Relaxed structures from a DFT study of NO on S's site in free-standing monolayer 2H-MoS2

They can include metastable forms and reference structures, such as a clean host or a free molecule. Learned potentials proposed many of the starting structures, and made any amorphous part.

A slab (Mo36NOS71, charge +1), relaxed in HSE06:
109
Lattice="18.902 0 0 -9.451 16.3696 0 0 0 19" pbc="T T F"
S -0.021 1.831 7.677
S 3.171 1.821 7.704
S 6.31 1.822 7.736
S 1.571 4.563 7.739
S 4.727 4.557 7.746
S -6.298 12.722 7.736
S -3.144 12.726 7.743
S 9.444 12.726 7.746
S -7.867 15.442 7.704
S -4.713 15.453 7.724
S -1.567 15.458 7.743
S 7.86 15.456 7.739
S 9.454 1.82 7.752
S 12.599 1.815 7.77
S 15.78 1.833 7.836
S -1.574 4.516 7.837
S 11.031 4.55 7.761
S 14.188 4.54 7.779
S 7.879 4.552 7.751
S -3.148 7.279 7.77
S 0.004 7.281 7.766
S 3.154 7.274 7.762
S 6.302 7.278 7.756
S 9.451 7.276 7.756
S 12.601 7.27 7.761
S -4.725 10.001 7.752
S -1.57 10.002 7.757
S 1.582 10.002 7.76
S 4.73 10.001 7.762
S 7.874 10.001 7.756
S 11.024 9.999 7.751
S 0.007 12.728 7.753
S 3.155 12.727 7.76
S 6.304 12.73 7.762
S 1.579 15.457 7.757
S 4.723 15.454 7.766
Mo 0.017 0.004 9.237
Mo 1.581 2.712 9.238
Mo 3.151 -0.001 9.257
Mo 6.301 0 9.282
Mo 9.45 -0.001 9.299
Mo 4.727 2.727 9.277
Mo 7.874 2.729 9.295
Mo 11.02 2.729 9.308
Mo 14.157 2.719 9.333
Mo 3.146 5.445 9.302
Mo -3.152 5.478 9.333
Mo 0.013 5.467 9.322
Mo 6.301 5.456 9.3
Mo 9.451 5.457 9.305
Mo 12.603 5.455 9.316
Mo -4.73 8.19 9.308
Mo -1.571 8.191 9.314
Mo 1.582 8.186 9.311
Mo 4.729 8.181 9.309
Mo 7.877 8.184 9.306
Mo 11.025 8.185 9.305
Mo -6.302 10.914 9.295
Mo -3.15 10.914 9.299
Mo 0.004 10.913 9.305
Mo 3.155 10.911 9.31
Mo 6.306 10.912 9.309
Mo 9.452 10.913 9.3
Mo -7.873 13.641 9.277
Mo -4.726 13.641 9.282
Mo -1.574 13.641 9.294
Mo 1.577 13.638 9.305
Mo 4.728 13.635 9.311
Mo 7.884 13.651 9.302
Mo 3.147 16.363 9.314
Mo 6.298 16.354 9.322
Mo -1.503 2.686 9.425
N 0.135 1.742 10.332
S 3.137 1.811 10.808
S 6.293 1.815 10.834
S 9.44 1.817 10.85
S 1.572 4.498 10.845
S 4.727 4.534 10.842
S 7.873 4.544 10.849
S -4.73 10.014 10.849
S 11.027 10.008 10.848
S -6.301 12.74 10.834
S -3.155 12.738 10.84
S -0.003 12.734 10.85
S 9.463 12.737 10.841
S -7.876 15.476 10.808
S -4.734 15.465 10.821
S -1.583 15.461 10.84
S 7.917 15.488 10.845
S 12.571 1.808 10.867
S 15.686 1.782 10.864
S 11.019 4.549 10.858
S -1.576 4.623 10.864
S 14.169 4.552 10.88
S -3.156 7.307 10.867
S 0.012 7.291 10.866
S 3.155 7.263 10.856
S 6.304 7.27 10.855
S 9.451 7.276 10.854
S 12.597 7.281 10.858
S -1.575 10.014 10.855
S 1.579 10.006 10.858
S 4.731 10.001 10.858
S 7.882 10.004 10.854
S 3.15 12.727 10.858
S 6.314 12.735 10.856
S 4.718 15.442 10.866
S 1.566 15.455 10.855
O -0.556 2.14 11.323

A slab (Mo36NOS71, charge +1, net moment 2 μB), relaxed in HSE06:
109
Lattice="18.902 0 0 -9.451 16.3696 0 0 0 19" pbc="T T F"
S 0 1.818 7.511
S 3.151 1.831 7.526
S 6.3 1.824 7.544
S 9.451 1.822 7.545
S 12.602 1.824 7.544
S 15.752 1.831 7.527
S -1.586 4.54 7.526
S 1.587 4.541 7.526
S 4.73 4.549 7.543
S 7.878 4.549 7.548
S 11.025 4.549 7.547
S 14.173 4.549 7.543
S -3.155 7.272 7.544
S 0 7.271 7.538
S 3.155 7.272 7.544
S 6.304 7.275 7.547
S 9.451 7.275 7.549
S 12.599 7.275 7.547
S -4.728 10.002 7.545
S -1.577 10.001 7.542
S 1.577 10.001 7.542
S 4.729 10.002 7.545
S 7.877 10.001 7.548
S 11.025 10.001 7.547
S -6.306 12.73 7.544
S -3.153 12.732 7.542
S 0 12.732 7.542
S 3.154 12.731 7.542
S 6.306 12.73 7.544
S 9.451 12.727 7.543
S -7.887 15.454 7.526
S -4.729 15.462 7.539
S -1.576 15.463 7.542
S 1.577 15.463 7.542
S 4.729 15.462 7.539
S 7.887 15.454 7.527
Mo 0 0.005 9.068
Mo 3.136 0.009 9.077
Mo 6.296 0.004 9.089
Mo 9.451 0.002 9.091
Mo 12.607 0.004 9.089
Mo 15.767 0.008 9.078
Mo -1.57 2.725 9.067
Mo 1.571 2.725 9.067
Mo 4.719 2.731 9.091
Mo 7.875 2.73 9.094
Mo 11.027 2.73 9.094
Mo 14.183 2.731 9.091
Mo 0.001 5.439 9.077
Mo 3.15 5.449 9.091
Mo 15.752 5.449 9.091
Mo 6.301 5.456 9.096
Mo 9.451 5.457 9.097
Mo 12.602 5.456 9.096
Mo -1.576 8.178 9.088
Mo 1.576 8.178 9.089
Mo 4.727 8.183 9.094
Mo 7.877 8.184 9.097
Mo 11.026 8.184 9.097
Mo 14.175 8.183 9.094
Mo -3.152 10.912 9.091
Mo 0 10.91 9.089
Mo 3.152 10.912 9.091
Mo 6.303 10.913 9.094
Mo 9.451 10.913 9.096
Mo 12.599 10.913 9.094
Mo -4.731 13.644 9.089
Mo -1.577 13.642 9.089
Mo 1.577 13.642 9.089
Mo 4.732 13.644 9.089
Mo 7.882 13.645 9.091
Mo 11.02 13.645 9.091
N 0 1.819 10.281
S 3.13 1.819 10.629
S 6.296 1.82 10.639
S 9.451 1.818 10.642
S 12.606 1.82 10.639
S 15.772 1.819 10.629
S -1.565 4.529 10.628
S 1.566 4.529 10.629
S 4.725 4.547 10.644
S 7.876 4.547 10.645
S 11.027 4.547 10.645
S 14.177 4.547 10.643
S -3.149 7.271 10.639
S 0 7.26 10.631
S 3.149 7.271 10.639
S 6.301 7.275 10.645
S 9.451 7.275 10.647
S 12.602 7.275 10.645
S -4.725 10.003 10.641
S -1.574 9.999 10.636
S 1.575 9.999 10.636
S 4.726 10.003 10.641
S 7.876 10.004 10.645
S 11.027 10.004 10.645
S -6.304 12.735 10.639
S -3.153 12.734 10.637
S 0 12.732 10.636
S 3.154 12.734 10.637
S 6.304 12.735 10.639
S 9.451 12.732 10.644
S -7.886 15.477 10.629
S -4.739 15.468 10.631
S -1.579 15.461 10.637
S 1.579 15.461 10.637
S 4.739 15.467 10.631
S 7.886 15.477 10.629
O 0.001 1.821 11.489

A slab (Mo36NOS71, charge +1), relaxed in HSE06:
109
Lattice="18.902 0 0 -9.451 16.3696 0 0 0 19" pbc="T T F"
S 0 1.827 7.515
S 3.148 1.832 7.549
S 15.755 1.832 7.549
S -1.586 4.548 7.537
S 1.586 4.548 7.537
S -7.873 15.453 7.534
S 7.874 15.453 7.534
S 6.3 1.824 7.565
S 9.451 1.822 7.567
S 12.603 1.824 7.565
S 4.729 4.548 7.561
S 7.877 4.548 7.568
S 11.025 4.548 7.568
S 14.173 4.548 7.561
S -3.156 7.275 7.56
S 0 7.279 7.552
S 3.156 7.274 7.56
S 6.304 7.274 7.564
S 9.451 7.273 7.566
S 12.599 7.274 7.564
S -4.728 10.003 7.561
S -1.577 10.005 7.558
S 1.578 10.005 7.558
S 4.729 10.003 7.561
S 7.877 9.999 7.562
S 11.026 9.999 7.562
S -6.304 12.729 7.558
S -3.152 12.733 7.56
S 0 12.735 7.56
S 3.153 12.733 7.56
S 6.305 12.729 7.558
S 9.451 12.725 7.553
S -4.725 15.462 7.557
S -1.576 15.465 7.564
S 1.577 15.465 7.564
S 4.726 15.462 7.556
Mo 0 0.007 9.07
Mo 6.294 0.004 9.11
Mo 9.451 0.003 9.113
Mo 12.608 0.004 9.11
Mo -1.561 2.738 9.081
Mo 1.561 2.737 9.081
Mo 4.718 2.731 9.11
Mo 7.875 2.73 9.116
Mo 11.028 2.73 9.116
Mo 14.184 2.731 9.11
Mo 0 5.445 9.087
Mo -3.148 5.451 9.107
Mo 3.148 5.451 9.107
Mo 6.3 5.456 9.114
Mo 9.451 5.457 9.117
Mo 12.603 5.456 9.114
Mo -1.577 8.183 9.103
Mo 1.577 8.183 9.103
Mo 4.727 8.184 9.11
Mo 7.877 8.184 9.113
Mo 11.025 8.184 9.114
Mo 14.175 8.184 9.11
Mo -3.153 10.914 9.107
Mo 0 10.913 9.106
Mo 3.153 10.914 9.107
Mo 6.304 10.913 9.109
Mo 9.451 10.912 9.108
Mo 12.599 10.913 9.109
Mo -4.731 13.644 9.106
Mo -1.577 13.643 9.109
Mo 1.578 13.643 9.109
Mo 4.731 13.644 9.106
Mo 7.885 13.645 9.101
Mo 11.017 13.645 9.101
Mo -6.316 16.368 9.094
Mo 6.316 16.367 9.094
N 0 1.717 10.278
S 3.122 1.818 10.638
S 15.781 1.818 10.638
S -1.559 4.536 10.643
S 1.559 4.536 10.642
S 0 7.265 10.643
S -7.894 15.475 10.645
S 7.894 15.475 10.645
S 6.294 1.82 10.66
S 9.451 1.819 10.664
S 12.608 1.82 10.66
S 4.722 4.547 10.661
S 7.875 4.548 10.665
S 11.028 4.548 10.665
S 14.181 4.548 10.661
S -3.148 7.274 10.654
S 3.148 7.274 10.654
S 6.3 7.276 10.662
S 9.451 7.276 10.664
S 12.602 7.276 10.662
S -4.727 10.005 10.657
S -1.575 10.002 10.653
S 1.575 10.002 10.653
S 4.727 10.005 10.657
S 7.877 10.005 10.659
S 11.026 10.005 10.659
S -6.308 12.737 10.653
S -3.155 12.734 10.655
S 0 12.732 10.655
S 3.155 12.734 10.655
S 6.309 12.737 10.652
S 9.451 12.732 10.655
S -4.74 15.464 10.651
S -1.579 15.461 10.658
S 1.58 15.461 10.658
S 4.74 15.464 10.651
O 0.001 1.81 11.485

A slab (Mo36NOS71, net moment 1 μB), relaxed in HSE06:
109
Lattice="18.902 0 0 -9.451 16.3696 0 0 0 19" pbc="T T F"
S -0.008 1.823 7.498
S 3.161 1.817 7.563
S 6.304 1.82 7.6
S 9.452 1.82 7.61
S 12.602 1.821 7.605
S 15.751 1.828 7.574
S -1.584 4.543 7.575
S 4.728 4.549 7.594
S 7.878 4.548 7.609
S 11.027 4.548 7.612
S 14.176 4.548 7.602
S 1.578 4.559 7.559
S -3.152 7.274 7.605
S -0.001 7.281 7.592
S 3.153 7.276 7.6
S 6.302 7.276 7.608
S 9.452 7.275 7.613
S 12.601 7.275 7.612
S -4.726 10.002 7.611
S -1.576 10.004 7.607
S 1.576 10.005 7.605
S 4.727 10.003 7.608
S 7.876 10.002 7.608
S 11.027 10.002 7.61
S -6.3 12.729 7.601
S -3.15 12.73 7.607
S 0 12.732 7.608
S 3.149 12.73 7.605
S 6.302 12.729 7.6
S 9.451 12.729 7.595
S -7.87 15.452 7.564
S -4.72 15.457 7.592
S -1.573 15.46 7.607
S 1.574 15.461 7.607
S 4.72 15.458 7.592
S 7.867 15.451 7.559
Mo -0.011 0.029 9.073
Mo 3.142 0.005 9.121
Mo 6.296 0.002 9.148
Mo 12.606 0.001 9.149
Mo 15.763 0.003 9.121
Mo -1.544 2.71 9.099
Mo 1.545 2.723 9.073
Mo 4.714 2.728 9.134
Mo 14.189 2.726 9.144
Mo -3.142 5.447 9.144
Mo 0.004 5.445 9.121
Mo 3.142 5.445 9.136
Mo -1.574 8.18 9.149
Mo 1.575 8.18 9.146
Mo -4.729 13.644 9.148
Mo 4.729 13.644 9.146
Mo -7.881 13.652 9.135
Mo 7.881 13.654 9.136
Mo 9.451 0.001 9.156
Mo 7.873 2.728 9.155
Mo 11.03 2.728 9.157
Mo 6.297 5.455 9.152
Mo 9.451 5.456 9.16
Mo 12.605 5.454 9.158
Mo -4.724 8.182 9.157
Mo 4.724 8.182 9.153
Mo 7.875 8.185 9.158
Mo 11.027 8.185 9.16
Mo -6.302 10.916 9.155
Mo -3.151 10.912 9.156
Mo 0.001 10.911 9.154
Mo 3.151 10.912 9.154
Mo 6.303 10.916 9.153
Mo 9.451 10.917 9.152
Mo -1.576 13.642 9.155
Mo 1.577 13.642 9.154
N 0.065 1.781 10.262
S 3.101 1.826 10.659
S 6.283 1.821 10.694
S 9.45 1.819 10.704
S 12.615 1.818 10.697
S 15.794 1.814 10.667
S -1.55 4.513 10.667
S 1.553 4.501 10.665
S 4.712 4.539 10.689
S 7.87 4.545 10.704
S 11.03 4.545 10.706
S 14.19 4.539 10.698
S -3.143 7.264 10.698
S 0.003 7.255 10.686
S 3.143 7.26 10.692
S 6.296 7.272 10.703
S 9.45 7.276 10.708
S 12.604 7.273 10.706
S -4.726 10.004 10.704
S -1.574 9.998 10.7
S 1.576 9.997 10.699
S 4.726 10.003 10.701
S 7.876 10.009 10.703
S 11.025 10.009 10.704
S -6.311 12.746 10.694
S -3.156 12.735 10.7
S 0.001 12.731 10.702
S 3.156 12.735 10.699
S 6.311 12.746 10.692
S 9.451 12.748 10.69
S -7.907 15.499 10.659
S -4.744 15.471 10.686
S -1.581 15.463 10.7
S 1.581 15.462 10.7
S 4.744 15.468 10.685
S 7.904 15.502 10.665
O -0.043 1.843 11.502

A slab (Mo36NOS71, net moment 1 μB), relaxed in HSE06:
109
Lattice="18.902 0 0 -9.451 16.3696 0 0 0 19" pbc="T T F"
S -0.017 1.802 7.181
S 3.175 1.803 7.361
S 6.309 1.815 7.419
S 9.452 1.818 7.432
S 12.595 1.817 7.422
S 15.736 1.813 7.378
S -1.598 4.545 7.359
S 4.748 4.54 7.394
S 7.883 4.545 7.429
S 11.025 4.546 7.433
S 14.168 4.546 7.412
S 1.578 4.555 7.385
S -3.154 7.276 7.418
S -0.004 7.31 7.384
S 3.156 7.301 7.397
S 6.305 7.275 7.426
S 9.453 7.273 7.434
S 12.599 7.274 7.43
S -4.727 10.001 7.429
S -1.579 10.012 7.423
S 1.575 10.013 7.421
S 4.729 10.009 7.425
S 7.877 10.001 7.428
S 11.026 10 7.43
S -6.298 12.725 7.418
S -3.147 12.729 7.426
S -0.001 12.734 7.428
S 3.146 12.731 7.425
S 6.297 12.728 7.419
S 9.451 12.725 7.412
S -7.87 15.448 7.376
S -4.71 15.448 7.404
S 7.863 15.446 7.376
S -1.571 15.458 7.427
S 1.57 15.459 7.428
S 4.709 15.451 7.405
Mo 1.51 2.655 8.849
Mo 3.151 0 8.926
Mo -0.006 0.072 8.868
Mo -1.51 2.691 8.865
Mo 4.711 2.725 8.943
Mo 15.758 5.439 8.946
Mo -0.03 5.469 8.905
Mo 3.172 5.465 8.923
Mo -7.88 13.65 8.949
Mo 7.879 13.651 8.95
Mo 6.301 16.367 8.931
Mo 9.45 0 8.979
Mo 12.604 -0.001 8.968
Mo 7.873 2.727 8.976
Mo 11.029 2.726 8.978
Mo 14.187 2.725 8.952
Mo 6.298 5.449 8.967
Mo 9.452 5.455 8.982
Mo 12.606 5.453 8.975
Mo -4.724 8.18 8.974
Mo -1.571 8.185 8.959
Mo 1.573 8.182 8.954
Mo 4.722 8.187 8.966
Mo 7.876 8.184 8.978
Mo 11.027 8.183 8.981
Mo -6.302 10.914 8.975
Mo -3.152 10.912 8.975
Mo -0.002 10.913 8.973
Mo 3.152 10.914 8.973
Mo 6.303 10.916 8.973
Mo 9.451 10.917 8.972
Mo -4.727 13.642 8.966
Mo -1.576 13.641 8.976
Mo 1.575 13.641 8.976
Mo 4.726 13.643 8.966
Mo -3.154 16.367 8.966
N 0.001 1.811 9.827
S 1.549 4.504 10.356
S 3.084 1.817 10.461
S 6.277 1.819 10.509
S 9.45 1.819 10.526
S 12.621 1.817 10.515
S 15.817 1.818 10.462
S -1.541 4.493 10.462
S 4.704 4.537 10.5
S 7.869 4.545 10.525
S 11.032 4.544 10.527
S 14.196 4.535 10.508
S -3.138 7.256 10.506
S 0 7.254 10.493
S 3.143 7.259 10.5
S 6.293 7.27 10.518
S 9.45 7.275 10.529
S 12.607 7.271 10.525
S -4.726 10.001 10.523
S -1.575 9.996 10.518
S 1.575 9.993 10.514
S 4.726 10.003 10.52
S 7.876 10.008 10.523
S 11.025 10.009 10.524
S -6.311 12.747 10.511
S -3.156 12.734 10.521
S 0 12.73 10.524
S 3.155 12.733 10.52
S 6.31 12.747 10.511
S 9.451 12.752 10.506
S -7.907 15.511 10.461
S -4.744 15.468 10.502
S -1.582 15.462 10.522
S 1.58 15.461 10.522
S 4.741 15.468 10.504
S 7.904 15.51 10.465
O 1.551 4.481 11.819

A slab (Mo36NOS71, charge -1), relaxed in r2SCAN+rVV10:
109
Lattice="19.0338 0 0 -9.5169 16.4837 0 0 0 19" pbc="T T F"
S -0.019 1.813 7.158
S 3.186 1.821 7.356
S 6.348 1.826 7.418
S 9.518 1.829 7.434
S 12.687 1.829 7.42
S 15.856 1.83 7.374
S -1.608 4.563 7.356
S 1.591 4.576 7.374
S 4.782 4.571 7.391
S 7.937 4.574 7.431
S 11.102 4.575 7.435
S 14.266 4.578 7.411
S -3.173 7.323 7.415
S 3.175 7.348 7.394
S 6.346 7.326 7.427
S 9.518 7.322 7.436
S 12.689 7.324 7.432
S -0.004 7.352 7.381
S -4.758 10.071 7.431
S -1.589 10.079 7.424
S 1.585 10.082 7.422
S 4.76 10.08 7.425
S 7.93 10.07 7.43
S 11.105 10.069 7.432
S -6.344 12.817 7.417
S -3.171 12.819 7.429
S -0.002 12.822 7.431
S 3.17 12.822 7.427
S 6.343 12.82 7.417
S 9.517 12.81 7.409
S -7.936 15.561 7.373
S -4.752 15.56 7.405
S -1.585 15.565 7.43
S 1.583 15.567 7.43
S 4.751 15.563 7.406
S 7.929 15.558 7.372
Mo 1.497 2.662 8.848
Mo 3.161 0.006 8.932
Mo 15.872 0.003 8.936
Mo -0.007 0.099 8.871
Mo -1.495 2.69 8.868
Mo 4.741 2.747 8.95
Mo -0.027 5.496 8.904
Mo 3.196 5.498 8.927
Mo 12.696 -0.001 8.976
Mo 7.925 2.742 8.985
Mo 11.108 2.742 8.987
Mo 14.289 2.747 8.958
Mo 6.34 5.485 8.975
Mo 9.517 5.49 8.991
Mo 12.694 5.489 8.983
Mo 15.868 5.472 8.952
Mo -4.752 8.235 8.983
Mo -1.58 8.236 8.965
Mo 1.583 8.235 8.959
Mo 4.751 8.243 8.973
Mo 7.929 8.24 8.987
Mo 11.105 8.24 8.99
Mo -6.345 10.992 8.983
Mo -3.173 10.987 8.984
Mo -0.002 10.988 8.982
Mo 3.173 10.99 8.981
Mo 6.345 10.995 8.981
Mo 9.517 10.991 8.98
Mo -4.765 13.74 8.974
Mo -1.588 13.736 8.986
Mo 1.586 13.736 8.986
Mo 4.762 13.741 8.974
Mo 7.94 13.743 8.956
Mo 11.093 13.743 8.955
Mo -3.181 16.481 8.975
Mo -0.001 16.482 8.988
N 0 1.821 9.899
S 1.56 4.504 10.366
S 3.086 1.839 10.478
S 6.313 1.832 10.526
S 9.515 1.829 10.543
S 12.716 1.83 10.531
S 15.943 1.838 10.48
S -1.545 4.504 10.475
S 4.732 4.565 10.513
S 7.921 4.573 10.54
S 11.11 4.573 10.543
S 14.298 4.565 10.522
S -3.155 7.299 10.522
S 0.002 7.289 10.504
S 3.16 7.302 10.513
S 6.333 7.32 10.532
S 9.515 7.325 10.545
S 12.698 7.32 10.541
S -4.758 10.07 10.539
S -1.585 10.061 10.533
S 1.585 10.059 10.529
S 4.757 10.073 10.535
S 7.93 10.078 10.538
S 11.103 10.079 10.54
S -6.36 12.84 10.528
S -3.181 12.823 10.537
S -0.001 12.818 10.541
S 3.179 12.824 10.536
S 6.358 12.84 10.528
S 9.517 12.84 10.52
S -7.978 15.629 10.478
S -4.789 15.582 10.516
S -1.597 15.57 10.539
S 1.594 15.57 10.538
S 4.785 15.581 10.518
S 7.975 15.627 10.482
O 1.566 4.531 11.842

A slab (Mo36NOS71, charge -1), relaxed in r2SCAN+rVV10:
109
Lattice="19.0338 0 0 -9.5169 16.4837 0 0 0 19" pbc="T T F"
S 0.001 1.831 7.471
S 3.192 1.824 7.565
S 6.349 1.829 7.622
S 9.518 1.83 7.636
S 12.686 1.829 7.621
S 15.844 1.824 7.564
S -1.588 4.598 7.564
S 1.59 4.598 7.565
S 4.759 4.578 7.614
S 7.932 4.577 7.634
S 11.103 4.577 7.634
S 14.276 4.578 7.613
S -3.172 7.33 7.621
S 0.001 7.339 7.61
S 3.173 7.33 7.622
S 6.344 7.326 7.635
S 9.517 7.325 7.639
S 12.691 7.327 7.634
S -4.757 10.074 7.636
S -1.585 10.077 7.632
S 1.587 10.077 7.633
S 4.758 10.073 7.636
S 7.93 10.073 7.634
S 11.105 10.073 7.634
S -6.34 12.818 7.622
S -3.168 12.818 7.633
S 0.001 12.82 7.637
S 3.169 12.818 7.632
S 6.342 12.818 7.622
S 9.518 12.82 7.614
S -7.914 15.555 7.565
S -4.746 15.561 7.61
S -1.582 15.565 7.633
S 1.583 15.565 7.632
S 4.748 15.561 7.609
S 7.916 15.555 7.564
Mo 0.001 0.04 9.067
Mo 3.164 0.004 9.137
Mo 15.871 0.005 9.136
Mo -1.55 2.727 9.066
Mo 1.552 2.726 9.067
Mo 0 5.484 9.136
Mo 6.342 -0.001 9.178
Mo 12.694 -0.001 9.178
Mo 4.742 2.74 9.158
Mo 7.926 2.744 9.187
Mo 11.109 2.744 9.187
Mo 14.294 2.74 9.156
Mo -3.157 5.482 9.157
Mo 3.158 5.482 9.158
Mo 6.338 5.49 9.183
Mo 9.517 5.492 9.192
Mo 12.696 5.49 9.182
Mo -4.753 8.238 9.187
Mo -1.583 8.238 9.178
Mo 1.585 8.238 9.178
Mo 4.754 8.238 9.187
Mo 7.93 8.242 9.192
Mo 11.105 8.242 9.192
Mo -6.344 10.994 9.187
Mo -3.171 10.989 9.19
Mo 0.001 10.988 9.191
Mo 3.172 10.989 9.19
Mo 6.346 10.994 9.187
Mo 9.518 10.996 9.183
Mo -4.759 13.739 9.178
Mo -1.586 13.736 9.191
Mo 1.587 13.736 9.191
Mo 4.761 13.739 9.178
Mo -7.933 13.755 9.157
Mo 7.934 13.755 9.157
Mo 0.001 16.482 9.19
N 0 1.831 10.281
S 3.098 1.837 10.682
S 6.32 1.831 10.731
S 9.518 1.831 10.744
S 12.716 1.831 10.73
S 15.937 1.837 10.681
S -1.554 4.51 10.681
S 1.554 4.51 10.682
S 4.734 4.564 10.721
S 7.923 4.575 10.743
S 11.112 4.575 10.742
S 14.301 4.564 10.72
S -3.159 7.303 10.73
S 0.001 7.296 10.719
S 3.16 7.303 10.731
S 6.338 7.32 10.743
S 9.518 7.325 10.747
S 12.697 7.32 10.742
S -4.758 10.072 10.744
S -1.585 10.064 10.743
S 1.586 10.065 10.743
S 4.759 10.073 10.744
S 7.933 10.082 10.743
S 11.102 10.082 10.743
S -6.357 12.842 10.731
S -3.178 12.825 10.743
S 0.001 12.82 10.747
S 3.18 12.825 10.743
S 6.358 12.842 10.73
S 9.518 12.849 10.721
S -7.973 15.629 10.681
S -4.783 15.582 10.72
S -1.593 15.571 10.743
S 1.595 15.571 10.742
S 4.785 15.582 10.719
S 7.974 15.629 10.682
O -0.003 1.831 11.529

A slab (Mo36NOS71, charge -1), relaxed in HSE06:
109
Lattice="18.902 0 0 -9.451 16.3696 0 0 0 19" pbc="T T F"
S -0.019 1.801 7.171
S 3.162 1.809 7.361
S 6.303 1.814 7.42
S 9.451 1.816 7.436
S 12.6 1.817 7.423
S 15.747 1.818 7.379
S -1.596 4.532 7.362
S 1.579 4.544 7.381
S 4.748 4.54 7.395
S 7.882 4.543 7.433
S 11.024 4.543 7.436
S 14.166 4.547 7.413
S -3.151 7.272 7.418
S -0.004 7.301 7.387
S 3.153 7.296 7.399
S 6.302 7.275 7.429
S 9.452 7.272 7.438
S 12.601 7.274 7.434
S -4.726 10.001 7.433
S -1.578 10.009 7.427
S 1.574 10.012 7.425
S 4.727 10.01 7.427
S 7.875 10.001 7.431
S 11.028 9.999 7.433
S -6.301 12.728 7.419
S -3.15 12.73 7.431
S -0.002 12.734 7.433
S 3.148 12.733 7.429
S 6.299 12.732 7.419
S 9.45 12.721 7.411
S -7.882 15.454 7.376
S -4.719 15.452 7.407
S -1.574 15.458 7.432
S 1.572 15.459 7.433
S 4.718 15.456 7.409
S 7.874 15.452 7.376
Mo 1.488 2.645 8.849
Mo 3.141 0.005 8.927
Mo 15.761 0.003 8.932
Mo -0.007 0.097 8.868
Mo -1.486 2.672 8.866
Mo 4.708 2.729 8.944
Mo 15.756 5.434 8.947
Mo -0.026 5.459 8.905
Mo 3.173 5.459 8.926
Mo 11.015 13.647 8.949
Mo 9.449 -0.001 8.982
Mo 12.608 0 8.971
Mo 7.87 2.724 8.979
Mo 11.031 2.724 8.981
Mo 14.189 2.73 8.953
Mo 6.297 5.448 8.969
Mo 9.451 5.453 8.984
Mo 12.605 5.452 8.977
Mo -4.721 8.178 8.976
Mo -1.57 8.18 8.961
Mo 1.571 8.178 8.955
Mo 4.719 8.187 8.967
Mo 7.874 8.183 8.98
Mo 11.028 8.183 8.983
Mo -6.302 10.916 8.977
Mo -3.152 10.912 8.978
Mo -0.002 10.913 8.976
Mo 3.151 10.914 8.975
Mo 6.301 10.919 8.975
Mo 9.45 10.914 8.973
Mo -4.732 13.645 8.968
Mo -1.578 13.641 8.98
Mo 1.575 13.641 8.98
Mo 4.729 13.646 8.968
Mo 7.885 13.648 8.95
Mo -3.16 16.367 8.969
N -0.001 1.807 9.892
S 1.549 4.473 10.362
S 3.067 1.824 10.466
S 6.269 1.82 10.512
S 9.449 1.817 10.528
S 12.628 1.819 10.517
S 15.83 1.825 10.468
S -1.538 4.474 10.464
S 4.702 4.534 10.5
S 7.867 4.542 10.526
S 11.032 4.542 10.529
S 14.197 4.534 10.508
S -3.135 7.248 10.508
S 0 7.242 10.493
S 3.14 7.254 10.5
S 6.29 7.27 10.518
S 9.449 7.274 10.53
S 12.609 7.27 10.527
S -4.726 10 10.524
S -1.575 9.992 10.519
S 1.574 9.99 10.515
S 4.725 10.003 10.521
S 7.875 10.008 10.524
S 11.025 10.009 10.525
S -3.16 12.735 10.522
S -0.001 12.73 10.527
S 3.157 12.735 10.522
S -6.317 12.751 10.513
S 6.315 12.752 10.513
S 9.451 12.751 10.506
S -7.923 15.519 10.465
S -4.755 15.473 10.503
S -1.586 15.463 10.524
S 1.582 15.462 10.524
S 4.751 15.473 10.505
S 7.919 15.518 10.469
O 1.557 4.497 11.829
